Relaxed structures: Cd3PSb

Biaxial strain was applied to Cd3PSb in the (001) plane. Positive strain is tensile. Indices refer to the conventional cell of the ordered crystal (Pmm2). The atoms and the rest of the lattice relaxed, so that the only stress is the imposed one.

Cd3PSb (Pmm2), -1% biaxial strain in the (001) plane, relaxed in PBEsol (VASP):
{"group": "Pmm2", "cell": {"a": 4.25, "b": 4.502, "c": 6.782}, "sites": [["Cd", "1a", 0, 0, 0.1636], ["Cd", "1d", 0.5, 0.5, 0.1304], ["Cd", "1d", 0.5, 0.5, 0.6071], ["P", "1b", 0, 0.5, 0.3774], ["Sb", "1c", 0.5, 0, 0.8654]]}

Cd3PSb (Pmm2), -0.5% biaxial strain in the (001) plane, relaxed in PBEsol (VASP):
{"group": "Pmm2", "cell": {"a": 4.272, "b": 4.524, "c": 6.746}, "sites": [["Cd", "1a", 0, 0, 0.1635], ["Cd", "1d", 0.5, 0.5, 0.1305], ["Cd", "1d", 0.5, 0.5, 0.6073], ["P", "1b", 0, 0.5, 0.3773], ["Sb", "1c", 0.5, 0, 0.8654]]}

Cd3PSb (Pmm2), +0.5% biaxial strain in the (001) plane, relaxed in PBEsol (VASP):
{"group": "Pmm2", "cell": {"a": 4.315, "b": 4.57, "c": 6.674}, "sites": [["Cd", "1a", 0, 0, 0.1631], ["Cd", "1d", 0.5, 0.5, 0.1306], ["Cd", "1d", 0.5, 0.5, 0.6077], ["P", "1b", 0, 0.5, 0.3772], ["Sb", "1c", 0.5, 0, 0.8653]]}

Cd3PSb (Pmm2), +1% biaxial strain in the (001) plane, relaxed in PBEsol (VASP):
{"group": "Pmm2", "cell": {"a": 4.336, "b": 4.593, "c": 6.637}, "sites": [["Cd", "1a", 0, 0, 0.1629], ["Cd", "1d", 0.5, 0.5, 0.1306], ["Cd", "1d", 0.5, 0.5, 0.6079], ["P", "1b", 0, 0.5, 0.3771], ["Sb", "1c", 0.5, 0, 0.8653]]}

Cd3PSb (Pmm2), +1% biaxial strain in the (001) plane, other dimensions held, relaxed in PBEsol (VASP):
{"group": "Pmm2", "cell": {"a": 4.336, "b": 4.593, "c": 6.71}, "sites": [["Cd", "1a", 0, 0, 0.1627], ["Cd", "1d", 0.5, 0.5, 0.131], ["Cd", "1d", 0.5, 0.5, 0.6076], ["P", "1b", 0, 0.5, 0.3761], ["Sb", "1c", 0.5, 0, 0.8665]]}
